Relaxed point defects in Y4IrCu3 (Im-3m)

Each is one defect in a periodic cell, named by the atoms that it adds and removes. Nearby atoms may have rearranged, and its site needn't be the most stable one. Unless it was free, the lattice is the bulk crystal's, which may come from another functional.

One Y vacancy (Cu18Ir6Y23), relaxed in r2SCAN:
47
Lattice="-6.8903 0 6.8903 3.4451 -10.3354 3.4451 13.7806 -20.6708 13.7806" pbc="T T T"
Y 1.751 -4.979 1.751
Cu 3.293 -6.736 3.293
Cu 0.048 -3.261 3.388
Y 5.116 -11.665 5.116
Y 2.013 -8.63 5.157
Y -1.695 -5.217 5.195
Y 1.703 -5.164 5.154
Ir 6.89 -13.781 6.89
Cu 0.04 -10.259 6.93
Ir 0.01 -6.921 6.901
Cu -3.502 -3.261 6.938
Cu 3.276 -10.517 7.055
Y 1.718 -12.141 8.609
Y 5.182 -12.061 8.633
Y 1.723 -8.613 8.613
Y -1.737 -5.164 8.593
Y 8.665 -15.896 8.665
Y -1.733 -8.63 8.903
Cu 0.165 -10.517 10.166
Cu 6.947 -13.965 10.288
Cu 3.445 -13.781 10.335
Cu 10.487 -20.825 10.487
Ir 10.53 -17.051 10.53
Cu 6.726 -17.044 10.505
Y 8.623 -18.931 11.768
Y 12.029 -22.583 12.029
Y 12.058 -18.948 12.058
Y 5.172 -15.42 12.062
Y 1.743 -12.061 12.072
Ir 13.586 -20.845 13.586
Cu 3.614 -17.044 13.616
Cu 10.314 -20.562 13.717
Cu 6.85 -17.303 13.74
Cu 13.781 -24.116 13.781
Ir 6.88 -20.64 13.77
Cu 3.398 -13.965 13.837
Y 11.989 -22.395 15.468
Y 8.585 -22.345 15.476
Y 4.877 -18.931 15.514
Y 8.613 -18.948 15.503
Y 12.093 -25.837 15.573
Cu 13.844 -27.67 17.247
Ir 10.335 -24.116 17.226
Cu 6.827 -20.562 17.205
Y 8.578 -22.395 18.879
Y 8.682 -25.837 18.983
Cu 10.357 -27.67 20.734
